Relaxed surfaces of NiTe7Pd10Bi5 (P3m1)

Miller indices refer to the conventional cell with roughly a = 4.2 Å, c = 33.6 Å. A slab's termination, or an adsorbate's site, needn't be the most stable one. Unless it was free, the lattice is the bulk crystal's, which may come from another functional.

A (0001) slab (5 Bi, 1 Ni, 10 Pd and 7 Te atoms), relaxed in RPBE with the first 17 atoms held:
23
Lattice="4.2078 0 0 -2.1039 3.6441 0 0 0 45.6102" pbc="T T F"
Pd 0 0 11.092
Bi 0 2.429 12.58
Pd 0 0 14.033
Te 2.104 1.215 15.451
Pd 0 0 16.883
Bi 0 2.429 18.349
Pd 0 0 19.806
Te 2.104 1.215 21.228
Pd 0 0 22.658
Bi 0 2.429 24.121
Pd 0 0 25.582
Te 2.104 1.215 27.002
Pd 0 0 28.433
Bi 0 2.429 29.894
Pd 0 0 31.354
Te 2.104 1.215 32.771
Pd 0 0 34.204
Te 0 2.429 7.155
Ni 0 0 8.294
Te 2.104 1.215 9.605
Bi 0 2.429 35.758
Pd 0 0 37.257
Te 2.104 1.215 38.454

A (0001) slab with O added as an adsorbate (15 Bi, 3 Ni, 1 O, 30 Pd and 21 Te atoms), relaxed in RPBE with the first 60 atoms held:
70
Lattice="0 7.2882 0 -6.3118 3.6441 0 0 0 45.6102" pbc="T T F"
Te -2.104 1.215 5.906
Te -4.208 4.859 5.906
Te 0 4.859 5.906
Pd 0 0 7.103
Pd -2.104 3.644 7.103
Pd -4.208 7.288 7.103
Bi -4.208 2.429 8.603
Bi 0 2.429 8.603
Bi -2.104 6.073 8.603
Pd 0 0 10.157
Pd -2.104 3.644 10.157
Pd -4.208 7.288 10.157
Te -2.104 1.215 11.589
Te -4.208 4.859 11.589
Te 0 4.859 11.589
Pd 0 0 13.006
Pd -2.104 3.644 13.006
Pd -4.208 7.288 13.006
Bi -4.208 2.429 14.466
Bi 0 2.429 14.466
Bi -2.104 6.073 14.466
Pd 0 0 15.927
Pd -2.104 3.644 15.927
Pd -4.208 7.288 15.927
Te -2.104 1.215 17.358
Te -4.208 4.859 17.358
Te 0 4.859 17.358
Pd 0 0 18.778
Pd -2.104 3.644 18.778
Pd -4.208 7.288 18.778
Bi -4.208 2.429 20.239
Bi 0 2.429 20.239
Bi -2.104 6.073 20.239
Pd 0 0 21.702
Pd -2.104 3.644 21.702
Pd -4.208 7.288 21.702
Te -2.104 1.215 23.132
Te -4.208 4.859 23.132
Te 0 4.859 23.132
Pd 0 0 24.555
Pd -2.104 3.644 24.555
Pd -4.208 7.288 24.555
Bi -4.208 2.429 26.011
Bi 0 2.429 26.011
Bi -2.104 6.073 26.011
Pd 0 0 27.477
Pd -2.104 3.644 27.477
Pd -4.208 7.288 27.477
Te -2.104 1.215 28.91
Te -4.208 4.859 28.91
Te 0 4.859 28.91
Pd 0 0 30.327
Pd -2.104 3.644 30.327
Pd -4.208 7.288 30.327
Bi -4.208 2.429 31.78
Bi 0 2.429 31.78
Bi -2.104 6.073 31.78
Pd 0 0 33.269
Pd -2.104 3.644 33.269
Pd -4.208 7.288 33.269
Te -4.204 4.861 34.678
Te -0.011 4.878 34.737
Te -2.093 8.484 34.737
Ni -2.043 3.695 36.052
Ni -4.133 7.315 36.052
Ni -6.06 3.789 36.154
Te -4.039 2.435 37.197
Te -6.222 6.217 37.197
Te -2.529 5.828 37.477
O -0.856 6.794 37.597

A (0001) slab with O added as an adsorbate (15 Bi, 3 Ni, 1 O, 30 Pd and 21 Te atoms), relaxed in RPBE with the first 60 atoms held:
70
Lattice="0 7.2882 0 -6.3118 3.6441 0 0 0 45.6102" pbc="T T F"
Te -2.104 1.215 5.906
Te -4.208 4.859 5.906
Te 0 4.859 5.906
Pd 0 0 7.103
Pd -2.104 3.644 7.103
Pd -4.208 7.288 7.103
Bi -4.208 2.429 8.603
Bi 0 2.429 8.603
Bi -2.104 6.073 8.603
Pd 0 0 10.157
Pd -2.104 3.644 10.157
Pd -4.208 7.288 10.157
Te -2.104 1.215 11.589
Te -4.208 4.859 11.589
Te 0 4.859 11.589
Pd 0 0 13.006
Pd -2.104 3.644 13.006
Pd -4.208 7.288 13.006
Bi -4.208 2.429 14.466
Bi 0 2.429 14.466
Bi -2.104 6.073 14.466
Pd 0 0 15.927
Pd -2.104 3.644 15.927
Pd -4.208 7.288 15.927
Te -2.104 1.215 17.358
Te -4.208 4.859 17.358
Te 0 4.859 17.358
Pd 0 0 18.778
Pd -2.104 3.644 18.778
Pd -4.208 7.288 18.778
Bi -4.208 2.429 20.239
Bi 0 2.429 20.239
Bi -2.104 6.073 20.239
Pd 0 0 21.702
Pd -2.104 3.644 21.702
Pd -4.208 7.288 21.702
Te -2.104 1.215 23.132
Te -4.208 4.859 23.132
Te 0 4.859 23.132
Pd 0 0 24.555
Pd -2.104 3.644 24.555
Pd -4.208 7.288 24.555
Bi -4.208 2.429 26.011
Bi 0 2.429 26.011
Bi -2.104 6.073 26.011
Pd 0 0 27.477
Pd -2.104 3.644 27.477
Pd -4.208 7.288 27.477
Te -2.104 1.215 28.91
Te -4.208 4.859 28.91
Te 0 4.859 28.91
Pd 0 0 30.327
Pd -2.104 3.644 30.327
Pd -4.208 7.288 30.327
Bi -4.208 2.429 31.78
Bi 0 2.429 31.78
Bi -2.104 6.073 31.78
Pd 0 0 33.269
Pd -2.104 3.644 33.269
Pd -4.208 7.288 33.269
Te -4.191 4.849 34.543
Te -2.15 8.418 34.996
Te -6.261 8.585 34.996
Ni -6.166 3.827 36.033
Ni -4.293 7.071 36.033
Ni -2.144 3.667 36.063
Te -0.067 2.468 37.23
Te -4.241 2.979 37.47
Te -2.596 5.827 37.47
O -3.85 4.652 38.607

A (0001) slab (15 Bi, 3 Ni, 30 Pd and 21 Te atoms), relaxed in RPBE with the first 60 atoms held:
69
Lattice="0 7.2882 0 -6.3118 3.6441 0 0 0 45.6102" pbc="T T F"
Te -2.104 1.215 5.906
Te -4.208 4.859 5.906
Te 0 4.859 5.906
Pd 0 0 7.103
Pd -2.104 3.644 7.103
Pd -4.208 7.288 7.103
Bi -4.208 2.429 8.603
Bi 0 2.429 8.603
Bi -2.104 6.073 8.603
Pd 0 0 10.157
Pd -2.104 3.644 10.157
Pd -4.208 7.288 10.157
Te -2.104 1.215 11.589
Te -4.208 4.859 11.589
Te 0 4.859 11.589
Pd 0 0 13.006
Pd -2.104 3.644 13.006
Pd -4.208 7.288 13.006
Bi -4.208 2.429 14.466
Bi 0 2.429 14.466
Bi -2.104 6.073 14.466
Pd 0 0 15.927
Pd -2.104 3.644 15.927
Pd -4.208 7.288 15.927
Te -2.104 1.215 17.358
Te -4.208 4.859 17.358
Te 0 4.859 17.358
Pd 0 0 18.778
Pd -2.104 3.644 18.778
Pd -4.208 7.288 18.778
Bi -4.208 2.429 20.239
Bi 0 2.429 20.239
Bi -2.104 6.073 20.239
Pd 0 0 21.702
Pd -2.104 3.644 21.702
Pd -4.208 7.288 21.702
Te -2.104 1.215 23.132
Te -4.208 4.859 23.132
Te 0 4.859 23.132
Pd 0 0 24.555
Pd -2.104 3.644 24.555
Pd -4.208 7.288 24.555
Bi -4.208 2.429 26.011
Bi 0 2.429 26.011
Bi -2.104 6.073 26.011
Pd 0 0 27.477
Pd -2.104 3.644 27.477
Pd -4.208 7.288 27.477
Te -2.104 1.215 28.91
Te -4.208 4.859 28.91
Te 0 4.859 28.91
Pd 0 0 30.327
Pd -2.104 3.644 30.327
Pd -4.208 7.288 30.327
Bi -4.208 2.429 31.78
Bi 0 2.429 31.78
Bi -2.104 6.073 31.78
Pd 0 0 33.269
Pd -2.104 3.644 33.269
Pd -4.208 7.288 33.269
Te -2.101 1.216 34.742
Te -4.205 4.861 34.741
Te -6.309 8.505 34.742
Ni -6.305 3.648 36.062
Ni -2.097 3.648 36.061
Ni -4.201 7.292 36.061
Te -4.201 2.433 37.203
Te -6.305 6.077 37.203
Te -2.098 6.077 37.203

A (0001) slab with OH added as an adsorbate (15 Bi, 1 H, 3 Ni, 1 O, 30 Pd and 21 Te atoms), relaxed in RPBE with the first 60 atoms held:
71
Lattice="0 7.2882 0 -6.3118 3.6441 0 0 0 45.6102" pbc="T T F"
Te -2.104 1.215 5.906
Te -4.208 4.859 5.906
Te 0 4.859 5.906
Pd 0 0 7.103
Pd -2.104 3.644 7.103
Pd -4.208 7.288 7.103
Bi -4.208 2.429 8.603
Bi 0 2.429 8.603
Bi -2.104 6.073 8.603
Pd 0 0 10.157
Pd -2.104 3.644 10.157
Pd -4.208 7.288 10.157
Te -2.104 1.215 11.589
Te -4.208 4.859 11.589
Te 0 4.859 11.589
Pd 0 0 13.006
Pd -2.104 3.644 13.006
Pd -4.208 7.288 13.006
Bi -4.208 2.429 14.466
Bi 0 2.429 14.466
Bi -2.104 6.073 14.466
Pd 0 0 15.927
Pd -2.104 3.644 15.927
Pd -4.208 7.288 15.927
Te -2.104 1.215 17.358
Te -4.208 4.859 17.358
Te 0 4.859 17.358
Pd 0 0 18.778
Pd -2.104 3.644 18.778
Pd -4.208 7.288 18.778
Bi -4.208 2.429 20.239
Bi 0 2.429 20.239
Bi -2.104 6.073 20.239
Pd 0 0 21.702
Pd -2.104 3.644 21.702
Pd -4.208 7.288 21.702
Te -2.104 1.215 23.132
Te -4.208 4.859 23.132
Te 0 4.859 23.132
Pd 0 0 24.555
Pd -2.104 3.644 24.555
Pd -4.208 7.288 24.555
Bi -4.208 2.429 26.011
Bi 0 2.429 26.011
Bi -2.104 6.073 26.011
Pd 0 0 27.477
Pd -2.104 3.644 27.477
Pd -4.208 7.288 27.477
Te -2.104 1.215 28.91
Te -4.208 4.859 28.91
Te 0 4.859 28.91
Pd 0 0 30.327
Pd -2.104 3.644 30.327
Pd -4.208 7.288 30.327
Bi -4.208 2.429 31.78
Bi 0 2.429 31.78
Bi -2.104 6.073 31.78
Pd 0 0 33.269
Pd -2.104 3.644 33.269
Pd -4.208 7.288 33.269
Te -2.091 1.222 34.731
Te -0.001 4.837 34.75
Te -4.218 4.864 34.725
Ni -2.129 3.643 36.091
Ni -4.176 7.283 36.091
Ni -6.305 10.897 36.1
Te -6.298 6.038 37.232
Te -2.099 6.057 37.208
Te -4.202 9.702 37.209
O -6.27 5.807 39.273
H -6.123 6.685 39.67

A (0001) slab with OH added as an adsorbate (15 Bi, 1 H, 3 Ni, 1 O, 30 Pd and 21 Te atoms), relaxed in RPBE with the first 60 atoms held:
71
Lattice="0 7.2882 0 -6.3118 3.6441 0 0 0 45.6102" pbc="T T F"
Te -2.104 1.215 5.906
Te -4.208 4.859 5.906
Te 0 4.859 5.906
Pd 0 0 7.103
Pd -2.104 3.644 7.103
Pd -4.208 7.288 7.103
Bi -4.208 2.429 8.603
Bi 0 2.429 8.603
Bi -2.104 6.073 8.603
Pd 0 0 10.157
Pd -2.104 3.644 10.157
Pd -4.208 7.288 10.157
Te -2.104 1.215 11.589
Te -4.208 4.859 11.589
Te 0 4.859 11.589
Pd 0 0 13.006
Pd -2.104 3.644 13.006
Pd -4.208 7.288 13.006
Bi -4.208 2.429 14.466
Bi 0 2.429 14.466
Bi -2.104 6.073 14.466
Pd 0 0 15.927
Pd -2.104 3.644 15.927
Pd -4.208 7.288 15.927
Te -2.104 1.215 17.358
Te -4.208 4.859 17.358
Te 0 4.859 17.358
Pd 0 0 18.778
Pd -2.104 3.644 18.778
Pd -4.208 7.288 18.778
Bi -4.208 2.429 20.239
Bi 0 2.429 20.239
Bi -2.104 6.073 20.239
Pd 0 0 21.702
Pd -2.104 3.644 21.702
Pd -4.208 7.288 21.702
Te -2.104 1.215 23.132
Te -4.208 4.859 23.132
Te 0 4.859 23.132
Pd 0 0 24.555
Pd -2.104 3.644 24.555
Pd -4.208 7.288 24.555
Bi -4.208 2.429 26.011
Bi 0 2.429 26.011
Bi -2.104 6.073 26.011
Pd 0 0 27.477
Pd -2.104 3.644 27.477
Pd -4.208 7.288 27.477
Te -2.104 1.215 28.91
Te -4.208 4.859 28.91
Te 0 4.859 28.91
Pd 0 0 30.327
Pd -2.104 3.644 30.327
Pd -4.208 7.288 30.327
Bi -4.208 2.429 31.78
Bi 0 2.429 31.78
Bi -2.104 6.073 31.78
Pd 0 0 33.269
Pd -2.104 3.644 33.269
Pd -4.208 7.288 33.269
Te -2.099 1.216 34.661
Te -0.006 4.806 34.818
Te -4.262 4.88 34.828
Ni -4.143 7.332 36.03
Ni -2.182 3.593 36.101
Ni -0.087 7.252 36.094
Te -2.174 6.059 37.209
Te -4.26 9.672 37.211
Te -0.252 2.297 37.344
O -1.086 1.958 39.198
H -0.582 1.23 39.61

A (0001) slab with OH added as an adsorbate (15 Bi, 1 H, 3 Ni, 1 O, 30 Pd and 21 Te atoms), relaxed in RPBE with the first 60 atoms held:
71
Lattice="0 7.2882 0 -6.3118 3.6441 0 0 0 45.6102" pbc="T T F"
Te -4.208 2.429 5.905
Te 0 2.429 5.905
Te -2.104 6.073 5.905
Ni 0 0 7.044
Ni -2.104 3.644 7.044
Ni -4.208 7.288 7.044
Te -2.104 1.215 8.355
Te -4.208 4.859 8.355
Te 0 4.859 8.355
Pd 0 0 9.842
Pd -2.104 3.644 9.842
Pd -4.208 7.288 9.842
Bi -4.208 2.429 11.33
Bi 0 2.429 11.33
Bi -2.104 6.073 11.33
Pd 0 0 12.783
Pd -2.104 3.644 12.783
Pd -4.208 7.288 12.783
Te -2.104 1.215 14.201
Te -4.208 4.859 14.201
Te 0 4.859 14.201
Pd 0 0 15.633
Pd -2.104 3.644 15.633
Pd -4.208 7.288 15.633
Bi -4.208 2.429 17.099
Bi 0 2.429 17.099
Bi -2.104 6.073 17.099
Pd 0 0 18.556
Pd -2.104 3.644 18.556
Pd -4.208 7.288 18.556
Te -2.104 1.215 19.978
Te -4.208 4.859 19.978
Te 0 4.859 19.978
Pd 0 0 21.408
Pd -2.104 3.644 21.408
Pd -4.208 7.288 21.408
Bi -4.208 2.429 22.871
Bi 0 2.429 22.871
Bi -2.104 6.073 22.871
Pd 0 0 24.332
Pd -2.104 3.644 24.332
Pd -4.208 7.288 24.332
Te -2.104 1.215 25.752
Te -4.208 4.859 25.752
Te 0 4.859 25.752
Pd 0 0 27.183
Pd -2.104 3.644 27.183
Pd -4.208 7.288 27.183
Bi -4.208 2.429 28.644
Bi 0 2.429 28.644
Bi -2.104 6.073 28.644
Pd 0 0 30.104
Pd -2.104 3.644 30.104
Pd -4.208 7.288 30.104
Te -2.104 1.215 31.521
Te -4.208 4.859 31.521
Te 0 4.859 31.521
Pd 0 0 32.954
Pd -2.104 3.644 32.954
Pd -4.208 7.288 32.954
Bi -6.295 6.082 34.503
Bi -2.105 6.059 34.497
Bi -4.22 9.722 34.493
Pd -2.11 3.661 36.021
Pd -4.229 7.279 36.043
Pd -6.293 10.916 36.026
Te -2.106 1.218 37.16
Te -4.212 4.853 37.237
Te -0.012 4.857 37.239
O -2.229 8.491 39.203
H -1.517 1.772 39.55
